Relaxed structures from a DFT study of the reaction Ge2H5* → GeH* + GeH4(g) (elimination from an adsorbed fragment; the group's GeH3 leaves with one of its own H atoms) at the two atoms of one dimer (Si-Ge2H5 and Si-H) on otherwise H-covered Si(001)-2×1

They can include metastable forms and reference structures, such as a clean host or a free molecule. Learned potentials proposed many of the starting structures, and made any amorphous part.

A slab (Ge2H52Si112), relaxed in r2SCAN+rVV10 with the first 64 atoms held:
166
Lattice="15.3748 0 0 0 15.3748 0 0 0 27.5" pbc="T T F"
H 1.922 0.789 6
H 5.766 0.789 6
H 9.609 0.789 6
H 13.453 0.789 6
H 1.922 3.055 6
H 5.766 3.055 6
H 9.609 3.055 6
H 13.453 3.055 6
H 1.922 4.633 6
H 5.766 4.633 6
H 9.609 4.633 6
H 13.453 4.633 6
H 1.922 6.899 6
H 5.766 6.899 6
H 9.609 6.899 6
H 13.453 6.899 6
H 1.922 8.476 6
H 5.766 8.476 6
H 9.609 8.476 6
H 13.453 8.476 6
H 1.922 10.742 6
H 5.766 10.742 6
H 9.609 10.742 6
H 13.453 10.742 6
H 1.922 12.32 6
H 5.766 12.32 6
H 9.609 12.32 6
H 13.453 12.32 6
H 1.922 14.586 6
H 5.766 14.586 6
H 9.609 14.586 6
H 13.453 14.586 6
Si 1.922 1.922 6.968
Si 5.766 1.922 6.968
Si 9.609 1.922 6.968
Si 13.453 1.922 6.968
Si 1.922 5.766 6.968
Si 5.766 5.766 6.968
Si 9.609 5.766 6.968
Si 13.453 5.766 6.968
Si 1.922 9.609 6.968
Si 5.766 9.609 6.968
Si 9.609 9.609 6.968
Si 13.453 9.609 6.968
Si 1.922 13.453 6.968
Si 5.766 13.453 6.968
Si 9.609 13.453 6.968
Si 13.453 13.453 6.968
Si 0 1.922 8.327
Si 3.844 1.922 8.327
Si 7.687 1.922 8.327
Si 11.531 1.922 8.327
Si 0 5.766 8.327
Si 3.844 5.766 8.327
Si 7.687 5.766 8.327
Si 11.531 5.766 8.327
Si 0 9.609 8.327
Si 3.844 9.609 8.327
Si 7.687 9.609 8.327
Si 11.531 9.609 8.327
Si 0 13.453 8.327
Si 3.844 13.453 8.327
Si 7.687 13.453 8.327
Si 11.531 13.453 8.327
Si 3.876 0 9.684
Si 7.655 0 9.684
Si 11.564 0 9.685
Si 15.341 0 9.685
Si 3.876 3.843 9.684
Si 7.654 3.843 9.684
Si 11.566 3.843 9.683
Si 15.342 3.844 9.685
Si 3.876 7.687 9.683
Si 7.654 7.687 9.683
Si 11.565 7.687 9.683
Si 15.342 7.687 9.685
Si 3.876 11.531 9.684
Si 7.654 11.531 9.684
Si 11.565 11.532 9.683
Si 15.342 11.531 9.685
Si 1.922 0 10.959
Si 9.609 0 10.96
Si 1.922 3.844 10.959
Si 9.611 3.84 10.954
Si 1.922 7.687 10.959
Si 9.61 7.687 10.955
Si 1.922 11.53 10.959
Si 9.611 11.534 10.955
Si 5.765 0 11.126
Si 13.452 0 11.127
Si 5.765 3.843 11.125
Si 13.453 3.844 11.127
Si 5.764 7.687 11.124
Si 13.453 7.687 11.127
Si 5.765 11.532 11.125
Si 13.453 11.53 11.127
Si 1.922 1.922 12.275
Si 9.609 1.922 12.275
Si 1.923 5.766 12.276
Si 9.613 5.763 12.266
Si 1.922 9.609 12.276
Si 9.611 9.611 12.267
Si 1.922 13.453 12.274
Si 9.609 13.452 12.275
Si 5.765 1.922 12.528
Si 13.452 1.922 12.529
Si 5.763 5.765 12.525
Si 13.452 5.767 12.53
Si 5.763 9.609 12.525
Si 13.451 9.608 12.53
Si 5.765 13.453 12.528
Si 13.452 13.452 12.529
Si 0.109 1.922 13.768
Si 3.734 1.922 13.768
Si 7.796 1.923 13.769
Si 11.421 1.923 13.77
Si 0.109 5.766 13.769
Si 3.736 5.766 13.77
Si 7.8 5.766 13.752
Si 11.417 5.766 13.768
Si 0.109 9.609 13.769
Si 3.735 9.609 13.77
Si 7.798 9.609 13.754
Si 11.417 9.609 13.767
Si 0.109 13.452 13.768
Si 3.734 13.453 13.768
Si 7.796 13.452 13.769
Si 11.421 13.452 13.77
Si 0.718 0 14.987
Si 3.126 0 14.987
Si 8.404 0 14.988
Si 10.812 0 14.988
Si 0.718 3.844 14.988
Si 3.127 3.844 14.989
Si 8.402 3.849 14.985
Si 10.81 3.845 14.989
Si 0.718 7.687 14.989
Si 3.127 7.687 14.99
Si 8.382 7.687 14.984
Si 10.795 7.688 14.984
Si 0.718 11.531 14.988
Si 3.127 11.531 14.989
Si 8.401 11.526 14.985
Si 10.81 11.529 14.988
H 0.182 0 16.381
H 3.661 0 16.381
H 7.868 0 16.382
H 11.347 0 16.382
H 0.183 3.843 16.382
H 3.663 3.844 16.383
H 11.344 3.848 16.383
H 7.866 3.854 16.379
H 0.182 7.687 16.382
H 3.66 7.688 16.385
H 11.334 7.69 16.377
H 0.183 11.531 16.382
H 3.663 11.532 16.382
H 7.865 11.522 16.38
H 11.344 11.527 16.383
Ge 7.398 7.664 17.155
H 6.479 6.444 17.276
H 6.524 8.908 17.335
H 9.965 6.375 18.674
H 9.935 8.846 18.804
Ge 9.07 7.592 18.88
H 8.438 7.512 20.266

A slab (GeH48Si112), relaxed in r2SCAN+rVV10 with the first 64 atoms held:
161
Lattice="15.3748 0 0 0 15.3748 0 0 0 27.5" pbc="T T F"
H 1.922 0.789 6
H 5.766 0.789 6
H 9.609 0.789 6
H 13.453 0.789 6
H 1.922 3.055 6
H 5.766 3.055 6
H 9.609 3.055 6
H 13.453 3.055 6
H 1.922 4.633 6
H 5.766 4.633 6
H 9.609 4.633 6
H 13.453 4.633 6
H 1.922 6.899 6
H 5.766 6.899 6
H 9.609 6.899 6
H 13.453 6.899 6
H 1.922 8.476 6
H 5.766 8.476 6
H 9.609 8.476 6
H 13.453 8.476 6
H 1.922 10.742 6
H 5.766 10.742 6
H 9.609 10.742 6
H 13.453 10.742 6
H 1.922 12.32 6
H 5.766 12.32 6
H 9.609 12.32 6
H 13.453 12.32 6
H 1.922 14.586 6
H 5.766 14.586 6
H 9.609 14.586 6
H 13.453 14.586 6
Si 1.922 1.922 6.968
Si 5.766 1.922 6.968
Si 9.609 1.922 6.968
Si 13.453 1.922 6.968
Si 1.922 5.766 6.968
Si 5.766 5.766 6.968
Si 9.609 5.766 6.968
Si 13.453 5.766 6.968
Si 1.922 9.609 6.968
Si 5.766 9.609 6.968
Si 9.609 9.609 6.968
Si 13.453 9.609 6.968
Si 1.922 13.453 6.968
Si 5.766 13.453 6.968
Si 9.609 13.453 6.968
Si 13.453 13.453 6.968
Si 0 1.922 8.327
Si 3.844 1.922 8.327
Si 7.687 1.922 8.327
Si 11.531 1.922 8.327
Si 0 5.766 8.327
Si 3.844 5.766 8.327
Si 7.687 5.766 8.327
Si 11.531 5.766 8.327
Si 0 9.609 8.327
Si 3.844 9.609 8.327
Si 7.687 9.609 8.327
Si 11.531 9.609 8.327
Si 0 13.453 8.327
Si 3.844 13.453 8.327
Si 7.687 13.453 8.327
Si 11.531 13.453 8.327
Si 3.874 0.002 9.68
Si 7.655 0.001 9.681
Si 11.572 0.002 9.678
Si 15.344 0 9.683
Si 3.878 3.843 9.682
Si 7.657 3.844 9.682
Si 11.572 3.841 9.677
Si 15.348 3.842 9.681
Si 3.874 7.689 9.684
Si 7.654 7.69 9.687
Si 11.557 7.694 9.692
Si 15.341 7.689 9.685
Si 3.872 11.53 9.683
Si 7.654 11.528 9.688
Si 11.554 11.523 9.694
Si 15.34 11.53 9.685
Si 9.617 0.004 10.943
Si 9.619 3.836 10.944
Si 1.923 0 10.958
Si 1.926 3.845 10.958
Si 1.921 7.69 10.961
Si 9.601 7.695 10.978
Si 1.92 11.53 10.96
Si 9.597 11.509 10.984
Si 5.762 0.006 11.117
Si 13.457 -0.001 11.125
Si 5.766 3.846 11.122
Si 13.46 3.838 11.118
Si 5.763 7.695 11.125
Si 13.451 7.69 11.129
Si 5.76 11.531 11.122
Si 13.45 11.53 11.127
Si 1.924 1.922 12.273
Si 9.614 1.92 12.266
Si 1.927 5.767 12.275
Si 9.626 5.753 12.256
Si 1.925 9.61 12.28
Si 9.602 9.594 12.344
Si 1.924 13.453 12.274
Si 9.623 13.46 12.253
Si 5.766 1.925 12.524
Si 13.456 1.921 12.525
Si 5.757 5.771 12.519
Si 13.465 5.757 12.515
Si 5.756 9.614 12.533
Si 13.453 9.613 12.534
Si 5.756 13.46 12.511
Si 13.457 13.453 12.527
Si 7.804 5.761 13.72
Si 7.799 13.482 13.714
Si 0.112 1.922 13.767
Si 3.737 1.923 13.766
Si 7.8 1.929 13.758
Si 11.424 1.918 13.762
Si 11.441 5.749 13.75
Si 0.113 5.763 13.764
Si 3.736 5.769 13.774
Si 0.11 9.61 13.771
Si 3.734 9.608 13.781
Si 7.745 9.621 13.844
Si 11.433 9.605 13.803
Si 0.112 13.453 13.768
Si 3.736 13.453 13.768
Si 11.424 13.454 13.763
Si 0.72 0 14.987
Si 3.129 0.001 14.986
Si 8.404 0.004 14.971
Si 10.812 -0.001 14.982
Si 0.72 3.844 14.986
Si 3.129 3.843 14.987
Si 10.817 3.84 14.979
Si 8.409 3.854 14.97
Si 8.465 7.572 15.041
Si 0.713 7.685 14.986
Si 3.121 7.686 14.999
Si 10.857 7.653 14.994
Si 0.721 11.532 14.99
Si 3.131 11.533 14.994
Si 10.813 11.542 14.999
Si 8.404 11.61 14.991
H 0.185 0.001 16.38
H 3.664 0.001 16.38
H 11.343 0 16.377
H 0.184 3.844 16.379
H 3.663 3.841 16.381
H 11.35 3.843 16.373
H 7.867 3.866 16.362
H 11.404 7.637 16.383
H 0.172 7.681 16.377
H 3.639 7.679 16.397
Ge 7.039 8.89 16.353
H 0.183 11.535 16.383
H 3.663 11.54 16.388
H 11.336 11.567 16.397
H 7.878 11.813 16.366
H 7.858 15.358 16.36
H 8.312 9.536 17.036
